Relaxed structures from a DFT study of the aqueous cleavage of the Ge-H bond of GeF3-H by F⁻; 3 further explicit waters

They can include metastable forms and fragments. Learned potentials proposed many of the starting structures.

The reactants' complex (4 F, 1 Ge, 7 H and 3 O atoms, charge -1, singlet), relaxed in B3LYP-D4 in a continuum of water:
15
pbc="F F F"
F 1.8 2.393 -0.12
Ge 1.605 0.653 -0.32
F 2.953 0.054 0.645
F 2.243 0.432 -1.949
H 0.201 0.063 -0.026
F -1.336 -0.558 0.278
O -2.07 1.975 0.121
O -0.929 -1.852 -1.989
O -0.247 -1.435 2.517
H -1.813 1.02 0.185
H -1.227 2.444 0.036
H -0.105 -1.464 -2.32
H -1.1 -1.374 -1.137
H -0.67 -1.114 1.68
H 0.695 -1.238 2.401

The products' complex (4 F, 1 Ge, 7 H and 3 O atoms, charge -1, singlet), relaxed in B3LYP-D4 in a continuum of water:
15
pbc="F F F"
F -2.353 0.914 -0.076
Ge -1.38 -0.607 0.187
F -0.32 -2.092 0.318
F -2.301 -1.411 -1.165
H 2.299 -1.126 0.241
F -2.545 -1.239 1.43
O -0.148 0.016 -1.355
O -0.299 0.315 1.367
O 1.123 2.017 -0.186
H 0.399 0.817 -1.097
H 2.08 1.882 -0.101
H -0.636 0.246 -2.163
H 0.319 -0.306 1.781
H 0.72 1.534 0.579
H 3.042 -0.96 0.239

An intermediate (4 F, 1 Ge, 7 H and 3 O atoms, charge -1, singlet), relaxed in B3LYP-D4 in a continuum of water:
15
pbc="F F F"
F 2.021 2.499 0.546
Ge 0.376 1.684 0.488
F 1.093 0.105 1.26
F 0.758 0.93 -1.123
H -0.162 2.149 1.849
F -0.381 3.105 -0.436
O -1.454 0.643 0.215
O -1.324 -1.687 -1.024
O 1.07 -2.298 0.111
H -1.896 0.462 1.06
H -1.411 -0.237 -0.278
H -1.237 -1.577 -1.984
H -0.434 -1.999 -0.714
H 1.16 -1.406 0.526
H 1.821 -2.373 -0.496

An intermediate (4 F, 1 Ge, 7 H and 3 O atoms, charge -1, singlet), relaxed in B3LYP-D4 in a continuum of water:
15
pbc="F F F"
F -1.854 0.909 0.689
Ge -1.17 1.372 -0.898
F -1.301 -0.45 -1.396
F -0.977 3.121 -0.266
H -2.098 1.786 -2.032
F 1.661 0.008 2.98
O 0.627 1.188 -0.974
O 1.632 -0.75 0.677
O -0.44 -2.447 0.164
H 1.32 -0.023 0.081
H 1.046 2.035 -0.749
H 1.634 -0.306 2.015
H 0.951 -1.46 0.555
H -0.821 -1.778 -0.452
H -0.211 -3.205 -0.395

An intermediate (4 F, 1 Ge, 7 H and 3 O atoms, charge -1, singlet), relaxed in B3LYP-D4 in a continuum of water:
15
pbc="F F F"
F 1.102 0.131 3.03
Ge 0.905 -0.964 1.565
F -0.854 -0.632 1.611
F 0.601 -1.883 -0.041
H 1.55 -2.177 2.218
F 1.806 0.246 0.601
O -0.627 -0.92 -2.247
O -1.921 0.88 -0.57
O 0.348 2.522 -0.374
H 0.033 -0.477 -2.801
H -0.117 -1.289 -1.492
H -1.741 0.407 0.262
H -1.542 0.28 -1.255
H 0.957 1.843 -0.035
H -0.5 2.032 -0.472

An intermediate (4 F, 1 Ge, 7 H and 3 O atoms, charge -1, singlet), relaxed in B3LYP-D4 in a continuum of water:
15
pbc="F F F"
F -2.541 -1.91 0.645
Ge -1.112 -0.825 1.152
F 0.437 0.303 1.521
F -0.672 -1.924 2.593
H -1.988 0.122 1.984
F -1.568 0.415 -0.414
O -0.057 -1.765 -0.023
O 2.033 1.131 -0.36
O 0.148 0.973 -2.008
H 0.845 -1.417 0.016
H -0.638 0.704 -1.339
H 2.32 2.042 -0.193
H 1.498 0.859 0.435
H 0.998 1.066 -1.396
H 0.297 0.225 -2.613
